Relaxed structures from a DFT study of an adlayer of CHC on Ru(10-11)

They can include metastable forms and reference structures, such as a clean host or a free molecule. Learned potentials proposed many of the starting structures, and made any amorphous part.

A slab (C20H10Ru56), relaxed in rev-vdW-DF2 with the first 28 atoms held:
86
Lattice="9.7555 0 0 -4.8777 9.4871 0 0 0 25" pbc="T T F"
Ru 3.493 0 6
Ru 8.371 1.355 6
Ru 3.493 2.711 6
Ru -1.385 4.066 6
Ru 3.493 5.421 6
Ru -1.385 6.777 6
Ru 3.493 8.132 6
Ru 0.866 0 6.343
Ru 5.743 1.355 6.343
Ru 0.866 2.711 6.343
Ru 5.744 4.066 6.343
Ru 0.866 5.421 6.343
Ru 5.744 6.777 6.343
Ru 0.866 8.132 6.343
Ru 7.241 0 8.058
Ru 2.363 1.355 8.058
Ru 7.241 2.711 8.058
Ru 2.363 4.066 8.058
Ru -2.515 5.421 8.058
Ru 2.363 6.777 8.058
Ru -2.515 8.132 8.058
Ru 4.614 0 8.401
Ru -0.264 1.355 8.401
Ru 4.614 2.711 8.401
Ru -0.264 4.066 8.401
Ru 4.614 5.421 8.401
Ru -0.264 6.777 8.401
Ru 4.614 8.132 8.401
Ru 1.238 0.002 10.077
Ru 6.116 1.36 10.078
Ru 1.249 2.714 10.113
Ru 6.107 4.071 10.134
Ru 1.246 5.426 10.105
Ru 6.108 6.779 10.134
Ru 1.247 8.136 10.114
Ru 8.355 2.708 10.443
Ru -1.397 5.424 10.446
Ru -1.399 8.142 10.444
Ru 8.361 0.006 10.456
Ru 3.484 1.357 10.455
Ru 3.46 4.073 10.476
Ru 3.46 6.778 10.476
Ru 5.018 0.019 12.169
Ru 0.141 1.346 12.167
Ru 0.094 4.082 12.183
Ru 0.093 6.772 12.184
Ru 5.022 2.713 12.265
Ru 5.022 5.427 12.281
Ru 5.023 8.142 12.265
Ru 7.299 1.402 12.521
Ru -2.459 9.457 12.518
Ru 2.381 5.428 12.649
Ru 2.389 2.696 12.655
Ru 7.258 4.072 12.668
Ru -2.498 6.781 12.666
Ru 2.389 8.161 12.656
C 8.543 0.058 13.376
C 3.667 1.312 13.374
C -0.781 2.735 13.369
C 3.697 4.055 13.393
C -0.775 5.428 13.421
C 3.698 6.802 13.392
C -0.781 8.12 13.369
C 0.063 0.097 13.864
C 4.941 1.269 13.865
C 4.962 4.056 13.918
C 4.963 6.798 13.917
C 7.828 2.654 14.109
C -1.94 5.428 14.149
C -1.929 8.202 14.106
C 1.744 5.428 14.536
C 1.865 2.454 14.581
C 1.864 8.401 14.582
H 0.533 0.182 14.844
H 5.409 1.184 14.846
H 5.355 4.048 14.935
H 5.356 6.804 14.934
H 7.579 2.571 15.17
H -2.172 5.428 15.217
H -2.181 8.287 15.166
C 1.467 5.427 15.729
C 1.681 2.209 15.77
C 1.68 8.645 15.771
H 1.475 2.114 16.817
H 1.189 5.425 16.762
H 1.47 8.737 16.817

A slab (C20H10Ru56), relaxed in rev-vdW-DF2 with the first 28 atoms held:
86
Lattice="9.7555 0 0 -4.8777 9.4871 0 0 0 25" pbc="T T F"
Ru 3.493 0 6
Ru 8.371 1.355 6
Ru 3.493 2.711 6
Ru -1.385 4.066 6
Ru 3.493 5.421 6
Ru -1.385 6.777 6
Ru 3.493 8.132 6
Ru 0.866 0 6.343
Ru 5.743 1.355 6.343
Ru 0.866 2.711 6.343
Ru 5.744 4.066 6.343
Ru 0.866 5.421 6.343
Ru 5.744 6.777 6.343
Ru 0.866 8.132 6.343
Ru 7.241 0 8.058
Ru 2.363 1.355 8.058
Ru 7.241 2.711 8.058
Ru 2.363 4.066 8.058
Ru -2.515 5.421 8.058
Ru 2.363 6.777 8.058
Ru -2.515 8.132 8.058
Ru 4.614 0 8.401
Ru -0.264 1.355 8.401
Ru 4.614 2.711 8.401
Ru -0.264 4.066 8.401
Ru 4.614 5.421 8.401
Ru -0.264 6.777 8.401
Ru 4.614 8.132 8.401
Ru 1.241 0 10.107
Ru 6.125 1.371 10.13
Ru 1.246 2.698 10.125
Ru 6.129 4.067 10.096
Ru 1.236 5.423 10.078
Ru 6.132 6.782 10.111
Ru 1.244 8.136 10.096
Ru 8.337 0.005 10.446
Ru 3.469 1.334 10.438
Ru 8.348 2.729 10.442
Ru 3.463 4.066 10.425
Ru -1.398 5.423 10.437
Ru -1.391 8.13 10.443
Ru 3.477 6.772 10.457
Ru 4.957 0.017 12.163
Ru 0.075 1.361 12.199
Ru 4.956 2.71 12.19
Ru 0.084 4.072 12.16
Ru 5.052 5.344 12.154
Ru 0.106 6.771 12.232
Ru 5.044 8.231 12.186
Ru 2.467 5.455 12.575
Ru 2.354 0.041 12.679
Ru 7.226 4.049 12.682
Ru -2.547 6.79 12.717
Ru 2.464 8.128 12.673
Ru 7.188 1.315 12.834
Ru 2.313 2.78 12.795
C 3.923 6.762 13.214
C -0.892 5.377 13.335
C -0.867 8.188 13.341
C 8.64 0.017 13.42
C 4.071 1.348 13.355
C -0.786 2.743 13.352
C 3.755 4.085 13.369
C 1.328 6.749 13.814
C 5.181 6.777 13.802
C 0.169 0.106 13.904
C 5.034 3.99 13.873
C 2.971 1.367 14.162
C 7.881 2.746 14.172
C -1.98 5.415 14.158
C -1.964 8.164 14.155
C 1.508 3.383 14.54
C 6.331 0.884 14.595
C 1.931 7.512 14.677
H 0.563 0.182 14.92
H 5.399 3.918 14.901
H 5.407 6.766 14.875
H 2.794 1.34 15.235
H 7.724 2.799 15.246
H -2.17 5.389 15.233
H -2.158 8.193 15.23
C 5.952 0.689 15.749
C 1.2 3.686 15.69
H 2.326 7.689 15.666
H 5.539 0.496 16.719
H 0.852 3.997 16.654
